Relaxed structures from a DFT study of an adatom of Pd on free-standing monolayer 1T-PtSe2

They can include metastable forms and reference structures, such as a clean host or a free molecule. Learned potentials proposed many of the starting structures, and made any amorphous part.

A slab (PdPt25Se50, charge -2), relaxed in rev-vdW-DF2:
76
Lattice="18.5935 0 0 -9.2967 16.1024 0 0 0 19" pbc="T T F"
Se 3.834 4.361 7.314
Se 11.043 4.359 7.316
Se 7.438 10.603 7.315
Se 5.566 1.069 7.418
Se 9.308 1.07 7.417
Se 7.438 4.293 7.387
Se -1.859 7.51 7.431
Se 1.85 7.506 7.417
Se 5.578 7.515 7.386
Se 9.298 7.515 7.387
Se 13.025 7.507 7.418
Se -3.716 10.737 7.416
Se -0.003 10.737 7.415
Se 3.721 10.747 7.417
Se 11.154 10.747 7.418
Se -5.582 13.958 7.432
Se -1.859 13.953 7.416
Se 1.864 13.958 7.431
Se 1.829 1.07 7.479
Se 13.045 1.07 7.477
Se 16.734 1.074 7.53
Se -0.018 4.269 7.478
Se 14.893 4.27 7.478
Se 5.591 13.983 7.478
Se 9.285 13.983 7.478
Pt 7.437 0.002 8.736
Pt 1.879 3.232 8.747
Pt 5.576 3.223 8.722
Pt 9.299 3.223 8.723
Pt 12.998 3.231 8.749
Pt 3.721 6.438 8.722
Pt 7.438 6.441 8.705
Pt 11.155 6.438 8.723
Pt -5.579 9.661 8.736
Pt -1.859 9.661 8.746
Pt 1.861 9.661 8.735
Pt 5.582 9.662 8.722
Pt 9.294 9.662 8.723
Pt -3.719 12.882 8.747
Pt 0.001 12.882 8.746
Pt 7.438 12.861 8.748
Pt 3.716 0.002 8.764
Pt 11.159 0.002 8.764
Pt 14.878 0.002 8.844
Pt 18.59 0.002 8.845
Pt 16.734 3.217 8.845
Pt 0.001 6.438 8.764
Pt 14.874 6.438 8.764
Pt 3.722 12.883 8.763
Pt 11.153 12.883 8.764
Se 5.58 5.369 10.031
Se 9.295 5.369 10.032
Se 7.437 8.586 10.031
Se 7.438 2.144 10.064
Se 3.723 2.165 10.062
Se 11.152 2.163 10.063
Se -1.859 5.391 10.115
Se 1.876 5.363 10.062
Se 13 5.363 10.064
Se -3.723 8.596 10.071
Se 0.005 8.596 10.071
Se 3.716 8.59 10.064
Se 11.159 8.59 10.065
Se -5.573 11.801 10.072
Se -1.859 11.809 10.072
Se 1.855 11.801 10.071
Se 5.591 11.797 10.063
Se 9.284 11.797 10.063
Se -7.417 15.018 10.116
Se -3.71 15.029 10.071
Se -0.009 15.029 10.071
Se 3.699 15.017 10.115
Se -0.063 2.112 10.232
Se 14.937 2.11 10.231
Se 7.436 15.102 10.231
Pd 16.739 1.073 11.686
